Relaxed structures: amorphous Hf48Y20Al17La15 oxynitride with 50% N

A learned potential made each cell by melting and quenching, and DFT then relaxed it at 0 K.

A cell of the glass, with its volume free (Al7Hf20La6N29O28Y8), relaxed in r2SCAN+rVV10:
98
Lattice="10.9771 0 0 0 10.9771 0 0 0 10.9771" pbc="T T T"
O 1.712 2.427 0.145
N 9.266 10.003 0.062
O 9.581 3.492 0.22
N 4.568 5.603 0.226
Hf 2.491 0.338 0.384
La 10.136 1.301 0.724
N 2.111 5.99 0.766
Hf 1.969 8.191 0.753
O 7.185 8.044 1.028
O 6.137 2.867 1.235
Hf 9.207 8.254 1.27
N 4.488 7.946 1.636
Y 8.07 4.248 1.783
O 9.396 6.066 1.795
N 0.327 8.13 1.819
N 2.465 9.82 1.933
Hf 4.595 10.047 1.976
N 3.666 1.258 2.151
Hf 2.038 2.744 2.158
Hf 3.872 5.874 2.242
N 0.942 0.891 2.277
O 6.566 10.529 2.319
Al 4.97 2.534 2.542
O 6.311 5.412 2.619
Al 0.462 9.949 2.577
O 9.011 2.198 2.74
N 3.65 3.913 2.797
Y 0.316 6.18 2.94
N 9.522 9.698 2.889
O 0.585 3.823 3.222
La 6.451 7.84 3.405
O 2.395 6.466 3.552
Hf 2.619 0.328 3.776
Y 8.168 0.382 3.878
N 5.906 2.498 4.122
O 8.431 4.495 4.164
O 1.083 10.033 4.329
N 4.186 9.971 4.314
Hf 9.918 3.171 4.422
O 4.914 6.361 4.428
Al 9.785 8.627 4.425
Hf 6.174 4.552 4.511
N 10.951 7.213 4.893
N 8.213 7.679 4.864
Y 2.176 8.185 4.894
N 2.653 1.923 5.029
La 2.288 4.484 5.143
Al 4.482 2.317 5.347
O 9.393 1.638 5.539
O 9.61 9.939 5.568
Hf 9.082 6.017 5.693
O 7.146 10.751 5.764
N 10.675 4.454 5.94
N 4.56 4.085 5.969
Hf 5.201 10.463 6.024
O 7.059 5.328 6.285
O 2.51 6.575 6.437
La 0.277 0.19 6.522
O 5.912 8.593 6.683
La 4.896 6.472 6.793
Y 8.174 8.92 6.838
N 5.136 1.436 6.907
N 1.275 8.988 7.174
Hf 0.722 6.979 7.428
N 9.505 7.039 7.478
Y 7.934 0.98 7.685
Hf 5.522 3.388 7.678
Al 10.885 3.958 7.701
O 4.103 9.916 7.697
O 0.282 2.242 7.977
O 7.454 3.042 8.082
O 9.546 10.354 8.151
Al 5.554 8.886 8.481
N 1.425 4.829 8.558
O 4.65 5.048 8.635
O 9.548 4.494 8.77
Hf 2.454 9.236 8.805
N 6.514 10.468 8.785
Hf 4.68 0.594 8.973
Y 2.19 2.695 8.995
O 6.776 7.606 8.991
O 2.602 0.508 9.069
Hf 8.335 6.326 9.087
N 4.581 2.591 9.406
N 1.394 7.452 9.425
N 4.149 7.875 9.395
Hf 10.366 9.157 9.595
Al 8.42 3.374 9.691
Hf 2.972 6.025 9.695
O 8.2 1.588 10.037
N 7.341 4.814 10.327
N 9.539 7.342 10.29
N 1.2 9.876 10.464
Hf 5.536 3.969 10.666
La 10.939 5.41 10.752
N 4.529 10.705 10.945
Hf 5.558 7.323 10.952
Y 7.158 10.791 10.966

A cell of the glass, with its volume free (Al7Hf19La6N28O29Y9), relaxed in r2SCAN+rVV10:
98
Lattice="11.1691 0 0 0 11.1691 0 0 0 11.1691" pbc="T T T"
N 4.489 9.1 0.184
N 8.291 3.541 0.308
La 1.357 0.605 0.525
Hf 6.451 2.397 0.733
Y 0.651 4.268 0.877
Hf 10.981 7.798 0.899
O 2.547 2.932 0.991
Hf 8.507 5.459 0.959
N 10.847 2.205 1.169
N 8.874 7.693 1.223
O 5.391 0.578 1.312
N 8.173 0.935 1.503
N 4.011 5.939 1.512
Al 2.496 7.03 1.533
Y 5.754 7.553 1.547
N 0.218 9.602 1.776
Hf 4.115 10.26 1.874
N 5.913 3.705 2.1
N 0.764 6.392 2.11
Hf 9.749 10.838 2.108
Hf 3.86 3.958 2.231
N 2.431 0.054 2.559
O 2.872 8.435 2.654
Y 9.233 2.818 2.805
O 8.65 5.082 2.875
O 5.457 9.325 3.023
Al 1.518 9.68 3.146
O 6.365 6.882 3.512
O 8.721 9.859 3.49
La 6.787 0.149 3.588
N 2.244 4.246 3.554
O 10.323 0.791 3.691
La 8.597 7.475 3.811
Hf 0.716 5.661 3.976
N 10.753 3.853 4.209
La 1.121 2.11 4.346
O 4.474 3.262 4.296
La 6.571 4.579 4.272
O 7.695 2.479 4.383
Y 4.28 7.683 4.425
N 0.891 9.454 4.849
O 4.906 0.101 5.06
N 2.196 6.513 5.188
O 10.432 6.517 5.205
Hf 3.265 4.737 5.337
Y 10.138 10.329 5.378
O 4.992 5.806 5.697
O 7.704 0.312 5.822
Hf 4.211 1.876 5.825
O 8.172 5.583 5.937
Hf 9.844 4.281 6.033
Al 7.461 2.051 6.1
N 8.361 8.601 6.085
N 3.643 8.715 6.18
Hf 1.694 8.169 6.301
O 11.088 2.339 6.519
N 2.678 3.2 6.464
Al 4.445 10.265 6.49
N 5.805 2.412 6.769
O 3.28 0.375 7.04
Hf 9.535 7.142 6.997
N 8.59 3.003 7.138
Hf 7.734 10.075 7.28
O 10.915 8.605 7.402
Y 6.209 6.408 7.514
N 9.717 11.121 7.539
Al 9.821 1.748 7.64
N 10.759 5.204 7.748
O 5.777 9.985 7.665
Y 1.135 3.306 8.098
O 1.922 7.414 8.315
N 8.261 6.6 8.539
Al 3.078 0.457 8.771
Hf 5.852 2.542 8.847
O 6.351 4.6 8.75
Y 8.752 4.381 9.082
O 4.687 7.072 9.067
Hf 10.314 9.934 9.054
O 10.304 2.453 9.222
O 4.711 0.813 9.25
N 8.276 9.501 9.306
O 2.282 10.213 9.45
O 2.231 1.83 9.51
Hf 0.7 6.216 9.45
N 7.322 1.623 9.842
Hf 3.127 8.345 9.757
N 1.858 4.57 9.956
O 10.517 8.075 10.006
Hf 8.492 7.684 10.199
La 6.186 10.607 10.25
Y 5.022 5.427 10.446
Al 2.995 3.155 10.457
N 4.81 3.22 10.576
O 10.35 11.072 10.737
Hf 9.298 1.738 10.93
N 10.231 5.6 10.898
N 1.82 7.461 11.015
O 6.896 6.418 11.147

A cell of the glass, with its volume free (Al7Hf21La7N30O30Y8), relaxed in r2SCAN+rVV10:
103
Lattice="11.445 0 0 0 11.445 0 0 0 11.445" pbc="T T T"
Hf 5.283 10.443 0.234
Hf 2.899 1.084 0.351
Hf 11.35 1.992 0.679
N 4.174 6.168 0.704
N 10.591 6.408 0.705
Hf 3.39 8.089 0.662
N 3.176 10.375 0.742
O 5.739 8.487 0.792
Hf 7.923 0.409 0.963
N 7.464 5.512 0.991
O 6.931 2.286 1.074
N 0.08 9.029 1.39
Al 9.738 8.909 1.512
Al 0.729 7.016 1.624
N 1.226 0.743 1.721
N 9.563 1.593 1.672
Al 9.11 6.08 1.689
O 1.754 5.406 1.815
N 6.156 11.281 1.928
N 3.768 2.028 2.003
Hf 1.578 10.141 2.06
O 8.808 10.307 2.124
O 11.427 3.383 2.221
O 8.918 7.678 2.506
Hf 5.643 1.86 2.639
N 2.581 8.213 2.607
Al 6.962 5.195 2.823
La 6.847 8.799 2.838
La 3.966 5.425 2.99
O 5.852 3.857 3.088
Hf 9.619 3.071 3.163
N 8.746 4.908 3.174
Hf 2.273 1.8 3.432
Hf 0.802 4.728 3.482
N 6.05 6.593 3.628
N 0.225 6.748 3.551
La 10.131 11.116 4.028
O 0.91 10.013 4.059
N 2.37 3.709 4.3
Hf 1.541 8.049 4.329
O 0.518 1.182 4.497
O 6.048 1.398 4.597
O 9.163 1.826 4.675
O 10.732 4.109 4.698
N 3.173 0.695 4.931
La 9.551 6.42 4.981
O 6.301 9.349 5.027
O 3.11 7.13 5.281
O 9.354 9.116 5.262
Y 5.149 11.098 5.528
Y 5.531 7.211 5.699
Hf 1.479 11.33 5.861
Y 11.067 2.458 6.107
La 7.415 2.372 6.309
O 0.081 6.834 6.43
La 3.249 2.89 6.54
O 1.705 9.279 6.468
Hf 7.863 9.381 6.531
O 10.976 11.013 6.453
N 7.679 7.34 6.713
Al 2.821 7.952 6.851
O 6.669 11.396 7.065
O 8.357 4.348 7.319
N 4.455 8.797 7.263
N 1.557 1.315 7.404
O 9.466 1.746 7.423
Y 10.928 8.752 7.363
N 5.359 5.678 7.533
O 5.365 2.659 7.723
N 0.044 3.826 7.781
Hf 0.737 5.81 8.135
Hf 7.281 5.918 8.146
N 9.02 9.835 8.134
N 2.535 6.909 8.325
Y 10.459 0.139 8.597
Al 4.858 4.176 8.692
Hf 4.554 7.477 8.76
Hf 9.574 3.231 8.858
N 3.02 3.82 8.861
Y 6.289 0.923 9.128
Hf 1.287 2.679 9.227
N 10.789 7.044 9.163
O 0.396 9.774 9.241
La 2.701 10.413 9.165
N 7.823 2.354 9.625
N 6.578 7.309 9.583
Y 7.93 9.057 9.856
O 1.775 0.74 10.088
N 10.776 2.003 10.078
O 0.528 4.816 10.074
O 9.026 4.791 10.136
N 5.863 4.598 10.192
O 4.18 8.893 10.216
O 4.489 0.512 10.417
Al 10.5 5.719 10.495
Hf 11.431 8.356 10.667
N 7.11 10.932 10.734
Hf 7.418 3.686 11.086
Y 2.466 5.04 11.097
O 9.482 8.94 11.229
N 1.68 7.398 11.33
O 1.777 2.877 11.408
Hf 6.029 6.408 11.366

A cell of the glass, with its volume free (Al7Hf20La6N29O28Y8), relaxed in r2SCAN+rVV10:
98
Lattice="11.2548 0 0 0 11.2548 0 0 0 11.2548" pbc="T T T"
La 10.591 8.409 0.108
O 0.414 6.22 0.212
Al 6.511 9.349 0.214
Hf 7.626 3.173 0.295
N 8.207 1.044 0.37
N 4.615 9.215 0.397
N 0.84 3.072 0.52
Y 10.492 1.337 0.706
Al 7.279 6.329 0.675
O 1.654 9.088 1.122
Hf 3.302 10.479 1.149
O 8.961 6.204 1.276
Y 10.663 4.684 1.539
Hf 2.506 3.393 1.679
N 7.516 9.789 1.701
Hf 6.794 0.524 1.84
La 4.393 7.281 1.817
N 4.716 0.636 1.901
O 7.22 2.898 2.27
O 6.55 6.468 2.326
O 3.715 4.963 2.396
O 10.391 8.309 2.463
O 10.9 10.934 2.463
O 10.04 2.708 2.777
Hf 0.84 9.298 2.909
N 2.152 1.985 3.041
O 1.179 4.517 3.044
Hf 9.033 10.241 3.013
O 2.752 10.335 3.116
Y 8.528 7.144 3.368
N 7.902 0.618 3.55
Al 8.457 2.381 3.48
O 2.495 7.543 3.523
Hf 3.703 1.012 3.733
La 5.817 4.451 3.666
O 5 8.508 3.994
Y 0.413 2.656 4.338
Hf 2.482 5.658 4.262
O 9.879 5.779 4.43
N 4.949 2.341 4.711
N 9.082 9.177 4.695
Hf 3.327 9.206 4.766
O 1.124 9.23 4.945
N 7.97 2.973 5.132
O 7.252 6.044 5.08
N 4.184 5.135 5.249
Y 6.689 1.087 5.448
N 3.241 11.182 5.601
N 11.138 0.795 5.737
Al 10.787 6.439 5.822
Hf 8.626 4.737 5.932
Y 5.908 7.752 5.888
Hf 10.573 9.987 5.911
N 1.276 5.948 5.951
N 2.077 2.935 6.257
Hf 4.077 3.358 6.331
O 10.694 3.733 6.287
N 5.951 10.338 6.4
O 3.753 8.225 6.536
O 10.818 8.062 6.579
Hf 1.677 0.843 6.725
Al 1.044 4.373 6.942
Al 4.437 11.158 7.018
N 9.584 6.041 7.191
Y 1.659 8.052 7.178
N 4.917 1.655 7.536
O 9.279 9.978 7.529
O 0.964 10.188 7.455
La 9.904 1.852 7.581
O 8.272 3.838 7.843
Hf 9.043 7.87 7.805
N 7.016 8.092 7.828
Hf 7.231 10.192 7.923
N 7.792 1.03 8.135
O 5.085 4.302 8.133
Hf 6.571 2.774 8.221
O 3.547 10.63 8.509
N 1.055 1.349 8.714
N 1.112 4.725 8.823
La 9.739 5.107 9.403
N 1.627 8.238 9.417
La 4.697 8.332 9.378
Hf 1.367 10.554 9.459
O 9.486 7.424 9.644
Y 4.393 1.018 9.877
Hf 1.601 2.972 9.917
N 6.443 10.443 9.9
Al 7.416 0.75 10.015
N 6.28 2.302 10.127
Hf 4.816 4.561 10.145
Hf 1.811 6.333 10.08
N 3.804 6.313 10.477
O 10.997 10.671 10.599
N 3.451 3.12 10.784
O 2.546 0.229 10.877
O 6.733 7.695 11.004
N 9.536 3.49 11.072
N 6.589 4.889 11.08

A cell of the glass, with its volume free (Al7Hf19La6N28O29Y9), relaxed in r2SCAN+rVV10:
98
Lattice="11.1892 0 0 0 11.1892 0 0 0 11.1892" pbc="T T T"
Hf 9.787 7.723 0.023
Al 4.951 10.635 0.106
Hf 0.43 5.075 0.198
O 3.177 10.985 0.216
N 10.106 3.692 0.382
O 5.095 5.978 0.537
Hf 1.201 10.249 0.458
O 5.088 8.867 0.645
N 4.161 3.071 0.67
Y 8.165 4.542 0.81
Hf 9.559 0.024 0.874
Al 5.793 2.171 0.98
O 8.077 6.848 1.006
N 2.311 5.782 1.209
O 2.137 8.607 1.368
N 5.758 0.399 1.523
N 10.825 6.775 1.495
O 1.52 3.254 1.567
Al 3.071 4.147 1.748
N 0.25 0.138 1.829
O 6.686 3.378 1.919
Al 1.338 7.134 2.051
N 8.725 9.932 2.286
O 8.952 1.37 2.441
Y 4.406 9.536 2.734
La 10.723 3.053 2.816
O 8.935 4.733 2.906
Hf 7.253 0.11 2.986
La 9.031 7.116 3.229
O 3.838 3.855 3.398
O 3.301 0.023 3.569
Hf 10.234 10.939 3.602
O 1.407 7.075 3.791
Hf 4.11 1.832 3.917
O 4.089 7.853 3.989
La 7.113 4.078 4.159
O 7.013 6.424 4.174
N 6.286 9.901 4.205
N 5.993 1.592 4.47
N 11.028 9.345 4.523
N 0.123 1.25 4.707
La 3.042 5.781 4.682
N 1.027 4.178 4.796
N 8.596 0.185 5.052
Al 0.481 7.733 5.107
Y 5.87 7.938 5.237
La 1.804 10.539 5.254
Al 1.265 2.509 5.435
O 2.92 1.859 5.561
O 9.233 3.476 5.579
N 10.215 6.717 5.593
Hf 6.59 0.101 5.864
Hf 10.833 4.891 6.131
La 9.185 9.081 6.213
Hf 9.792 1.316 6.3
O 1.631 8.08 6.434
O 4.425 6.649 6.528
O 6.969 4.773 6.899
N 5.242 9.862 6.939
O 0.637 2.531 7.196
Al 8.349 3.753 7.156
O 7.2 7.635 7.233
N 10.85 11.038 7.281
O 5.913 1.431 7.373
O 1.136 5.543 7.42
Y 3.506 8.427 7.65
O 2.66 10.546 7.569
N 8.665 2.187 7.925
O 9.684 4.65 7.921
N 8.008 10.58 7.879
Hf 5.665 5.973 8.034
Hf 4.405 0.437 8.139
Hf 1.335 0.765 8.196
Y 2.427 3.88 8.22
N 10.131 8.439 8.207
Hf 0.579 7.279 8.378
Y 8.716 6.508 8.485
Hf 6.53 9.258 8.501
N 3.045 1.805 8.845
N 4.244 4.866 8.952
Hf 7.33 1.148 9.094
Hf 9.919 10.384 9.05
N 5.157 7.731 9.248
O 2.129 8.017 9.376
Y 10.277 2.656 9.601
N 5.624 10.912 9.624
N 6.986 5.545 9.818
N 0.598 0.597 10.014
O 1.191 3.763 9.96
N 10.706 6.364 9.952
O 7.965 8.329 9.969
N 8.917 0.717 10.262
O 6.527 2.592 10.515
Hf 5.272 4.322 10.548
Hf 6.472 7.284 10.951
N 10.547 9.58 10.981
Y 2.336 1.951 11.058
Y 3.42 7.355 11.064

A cell of the glass, with its volume free (Al7Hf20La6N29O28Y8), relaxed in r2SCAN+rVV10:
98
Lattice="11.088 0 0 0 11.088 0 0 0 11.088" pbc="T T T"
O 5.705 1.06 0.395
Hf 3.919 0.15 0.686
La 2.478 4.272 0.826
Hf 2.563 8.075 0.778
Y 10.401 10.203 0.812
N 2.48 1.741 0.904
Hf 5.801 5.353 0.993
Hf 8.756 7.097 0.994
N 4.587 9.075 0.952
La 9.541 3.59 1.526
O 4.571 3.888 1.471
N 1.815 9.78 1.564
O 7.232 4.455 2.077
N 2.509 6.496 2.139
O 10.521 0.665 2.288
N 8.442 8.532 2.43
N 9.698 5.995 2.475
La 6.031 2.164 2.644
Y 1.386 1.32 2.732
O 8.316 2.144 2.719
N 4.213 0.258 2.775
N 5.683 6.456 2.794
O 0.783 3.658 2.906
La 6.127 9.251 2.856
Al 2.941 9.891 3.062
Y 0.666 5.866 3.275
Hf 3.851 6.663 3.737
Al 6.584 5.079 3.785
Y 9.109 0.609 4.001
Hf 8.899 7.248 4.023
N 3.879 8.643 4.018
O 7.044 11.038 4.097
O 2.981 2.568 4.176
Al 3.703 0.942 4.436
N 5.716 3.595 4.541
N 2.214 10.839 4.473
Al 1.336 3.439 4.795
O 0.287 1.825 4.936
N 2.178 5.273 4.879
N 7.884 5.639 5.033
O 4.862 5.98 5.416
N 10.514 6.848 5.388
O 8.055 8.493 5.535
O 10.535 10.018 5.489
Hf 3.948 4.13 5.611
O 10.713 4.106 5.595
Hf 0.919 0.139 5.933
O 4.634 0.489 5.854
Al 9.465 5.317 6.03
Hf 3.556 9.39 5.979
N 8.722 1.613 6.072
Al 10.291 2.496 6.313
O 2.212 2.962 6.434
La 7.107 3.237 6.482
Hf 1.181 6.397 6.472
Y 6.483 7.089 6.459
La 6.978 10.741 6.477
O 2.69 7.725 6.645
O 5.384 8.972 6.584
Hf 9.797 8.568 6.85
O 4.891 3.235 7.225
N 2.383 10.699 7.218
O 3.195 5.129 7.504
O 8.874 4.548 7.58
Y 3.929 1.252 7.885
Al 1.877 3.817 7.937
N 0.403 8.012 7.943
N 11.084 2.187 7.988
N 9 10.144 7.951
O 5.967 5.785 8.111
N 0.624 5.227 8.212
N 8.621 7.308 8.249
O 6.254 1.265 8.311
Hf 9.761 0.719 8.988
Hf 4.702 4.339 8.974
Y 2.622 6.649 8.971
Y 1.659 9.753 9.016
Hf 10.248 3.791 9.204
N 2.953 3.128 9.302
Hf 7.669 5.688 9.323
O 6.282 9.408 9.299
Hf 10.627 6.887 9.494
Hf 8.231 9.106 9.54
O 3.163 0.328 9.797
N 3.278 8.47 9.798
N 8.867 2.388 9.878
N 0.26 0.093 10.082
Hf 6.906 1.892 10.064
N 6.378 3.899 10.09
Hf 1.601 1.702 10.221
N 9.419 5.36 10.415
O 4.219 5.858 10.442
Hf 5.207 8.18 10.356
O 8.586 10.854 10.565
O 1.253 6.847 10.685
O 0.395 3.333 10.805
N 9.804 8.282 10.795
N 6.932 6.9 10.9
